Relaxed crystal structures

BaHfP2 (R-3m), relaxed in HSE06:
{"group": "R-3m", "cell": {"a": 3.965, "c": 21.587}, "sites": [["Ba", "3a", 0, 0, 0], ["Hf", "3b", 0, 0, 0.5], ["P", "6c", 0, 0, 0.232]]}

CdAsP (P41212), relaxed in HSE06:
{"group": "P4_12_12", "cell": {"a": 5.485, "c": 20.42}, "sites": [["Cd", "8b", 0.159, 0.6351, 0.0533], ["P", "8b", -0.0197, 0.9791, 0.1261], ["As", "8b", 0.8136, 0.2906, 0.0624]]}

HgAsP (P41212), relaxed in HSE06:
{"group": "P4_12_12", "cell": {"a": 5.467, "c": 20.32}, "sites": [["Hg", "8b", 0.1629, 0.6408, 0.0528], ["P", "8b", 0.9817, 0.9804, 0.126], ["As", "8b", 0.8177, 0.2965, 0.0623]]}

AgCd4P11 (F-43m), relaxed in r2SCAN:
{"group": "F-43m", "cell": {"a": 11.258}, "sites": [["Ag", "4b", 0.5, 0.5, 0.5], ["Cd", "16e", 0.1221, 0.1221, 0.1221], ["P", "4a", 0, 0, 0], ["P", "16e", 0.635, 0.635, 0.635], ["P", "24g", 0.9764, 0.25, 0.25]]}

TlP (P212121), relaxed in r2SCAN:
{"group": "P2_12_12_1", "cell": {"a": 6.375, "b": 5.256, "c": 13.444}, "sites": [["Tl", "4a", 0.3637, 0.9069, 0.052], ["Tl", "4a", 0.1093, 0.6478, 0.3368], ["P", "4a", 0.3473, 0.1232, 0.3068], ["P", "4a", 0.3745, 0.3817, 0.1775]]}

CdSbP (P41212), relaxed in HSE06:
{"group": "P4_12_12", "cell": {"a": 5.795, "c": 20.848}, "sites": [["Cd", "8b", 0.1321, 0.6248, 0.041], ["Sb", "8b", 0.9954, 0.9833, 0.1257], ["P", "8b", 0.818, 0.3046, 0.0591]]}

CdSbP (P41), relaxed in HSE06:
{"group": "P4_1", "cell": {"a": 5.788, "c": 20.99}, "sites": [["Cd", "4a", 0.1884, 0.1425, 0.05], ["Cd", "4a", 0.6359, 0.605, 0.9498], ["Sb", "4a", 0.0018, 0.4699, 0.1332], ["Sb", "4a", 0.8167, 0.82, 0.0592], ["P", "4a", -0.0001, 0.4819, 0.8804], ["P", "4a", 0.2842, 0.3259, 0.94]]}

Cd4Sb4AsP3 (C2), relaxed in r2SCAN:
{"group": "C2", "cell": {"a": 8.256, "b": 8.248, "c": 20.926, "beta": 89.75}, "sites": [["Cd", "4c", 0.7509, 0.3785, 0.0403], ["Cd", "4c", 0.2465, 0.6294, 0.5405], ["Cd", "4c", 0.6292, 0.2583, 0.2944], ["Cd", "4c", 0.3893, 0.7506, 0.7915], ["Sb", "4c", 0.0059, 0.9965, 0.1245], ["Sb", "4c", 0.9915, 0.0161, 0.6247], ["Sb", "4c", 0.0127, 0.5117, 0.3776], ["Sb", "4c", 0.9905, 0.4928, 0.878], ["P", "4c", 0.7562, 0.0641, 0.0581], ["P", "4c", 0.2416, 0.944, 0.558], ["P", "4c", 0.9409, 0.2625, 0.311], ["As", "4c", 0.0644, 0.7455, 0.8059]]}

HgCdSbP3 (P41), relaxed in r2SCAN:
{"group": "P4_1", "cell": {"a": 5.56, "c": 20.249}, "sites": [["Hg", "4a", 0.1234, 0.1226, 0.043], ["Cd", "4a", 0.6379, 0.6243, 0.9584], ["Sb", "4a", 0.9852, 0.486, 0.1302], ["P", "4a", 0.9823, 0.4971, 0.8754], ["P", "4a", 0.7855, 0.8165, 0.0653], ["P", "4a", 0.2714, 0.3388, 0.9399]]}

HgCdAs2P2 (P41), relaxed in r2SCAN:
{"group": "P4_1", "cell": {"a": 5.474, "c": 20.117}, "sites": [["Hg", "4a", 0.1163, 0.1113, 0.046], ["Cd", "4a", 0.6275, 0.6394, 0.9644], ["As", "4a", 0.9929, 0.4736, 0.1341], ["As", "4a", 0.9858, 0.4957, 0.8823], ["P", "4a", 0.8041, 0.7884, 0.0739], ["P", "4a", 0.2942, 0.3108, 0.9456]]}

HgCd3Sb4AsP3 (P21), relaxed in HSE06:
{"group": "P2_1", "cell": {"a": 5.814, "b": 5.822, "c": 20.988, "beta": 90.08}, "sites": [["Cd", "2a", 0.8792, 0.6248, 0.918], ["Cd", "2a", 0.6156, 0.3887, 0.4168], ["Cd", "2a", 0.61, 0.6497, 0.1682], ["Hg", "2a", 0.8786, 0.3871, 0.6627], ["Sb", "2a", 0.7441, 0.9866, 0.0005], ["Sb", "2a", 0.7558, 0.0323, 0.5007], ["Sb", "2a", 0.2651, 0.5105, 0.2548], ["Sb", "2a", 0.2407, 0.5093, 0.7474], ["P", "2a", 0.5683, 0.3082, 0.9347], ["P", "2a", 0.9294, 0.7101, 0.4345], ["As", "2a", 0.9402, 0.3287, 0.1833], ["P", "2a", 0.5607, 0.6921, 0.6819]]}

HgCd3Sb3As2P3 (P21), relaxed in HSE06:
{"group": "P2_1", "cell": {"a": 5.746, "b": 5.765, "c": 20.757, "beta": 90}, "sites": [["Cd", "2a", 0.8781, 0.6248, 0.9161], ["Cd", "2a", 0.6138, 0.395, 0.4147], ["Cd", "2a", 0.5989, 0.6441, 0.1723], ["Hg", "2a", 0.8761, 0.3943, 0.6649], ["Sb", "2a", 0.7459, 0.9808, 0.0025], ["Sb", "2a", 0.753, 0.0338, 0.4988], ["As", "2a", 0.2658, 0.5106, 0.2559], ["Sb", "2a", 0.2426, 0.5213, 0.7491], ["P", "2a", 0.5725, 0.3, 0.9336], ["P", "2a", 0.935, 0.7103, 0.4333], ["As", "2a", 0.9591, 0.3457, 0.1862], ["P", "2a", 0.5687, 0.713, 0.6858]]}

HgCd3Sb3As2P3 (P21), relaxed in HSE06:
{"group": "P2_1", "cell": {"a": 5.716, "b": 5.728, "c": 21.277, "beta": 89.81}, "sites": [["Cd", "2a", 0.9189, 0.6536, 0.9305], ["Cd", "2a", 0.5832, 0.3442, 0.4322], ["Cd", "2a", 0.633, 0.6454, 0.1792], ["Hg", "2a", 0.8941, 0.3419, 0.6826], ["P", "2a", 0.7463, 0.987, -0.0002], ["P", "2a", 0.7569, 0.0158, 0.5017], ["As", "2a", 0.2644, 0.486, 0.246], ["P", "2a", 0.2106, 0.5058, 0.7568], ["Sb", "2a", 0.5646, 0.3054, 0.9339], ["Sb", "2a", 0.9286, 0.6966, 0.4334], ["As", "2a", 0.9506, 0.3028, 0.1841], ["Sb", "2a", 0.5344, 0.6675, 0.6876]]}

HgCd3Sb3As2P3 (P1), relaxed in HSE06:
{"group": "P1", "cell": {"a": 8.611, "b": 7.696, "c": 4.787, "alpha": 88.89, "beta": 90.12, "gamma": 89.82}, "sites": [["Hg", "1a", 0, 0.25, 0.89], ["Cd", "1a", 0.0246, 0.8031, 0.6111], ["Cd", "1a", 0.5517, 0.8064, 0.3809], ["Cd", "1a", 0.5193, 0.3112, 0.0788], ["P", "1a", 0.1189, 0.0448, 0.2455], ["P", "1a", 0.4684, 0.0539, 0.73], ["Sb", "1a", 0.2941, 0.84, -0.0141], ["Sb", "1a", 0.2846, 0.2651, 0.4875], ["P", "1a", 0.6222, 0.563, 0.7561], ["As", "1a", 0.9742, 0.554, 0.2309], ["Sb", "1a", 0.7819, 0.3464, 0.494], ["As", "1a", 0.7886, 0.7475, -0.0071]]}
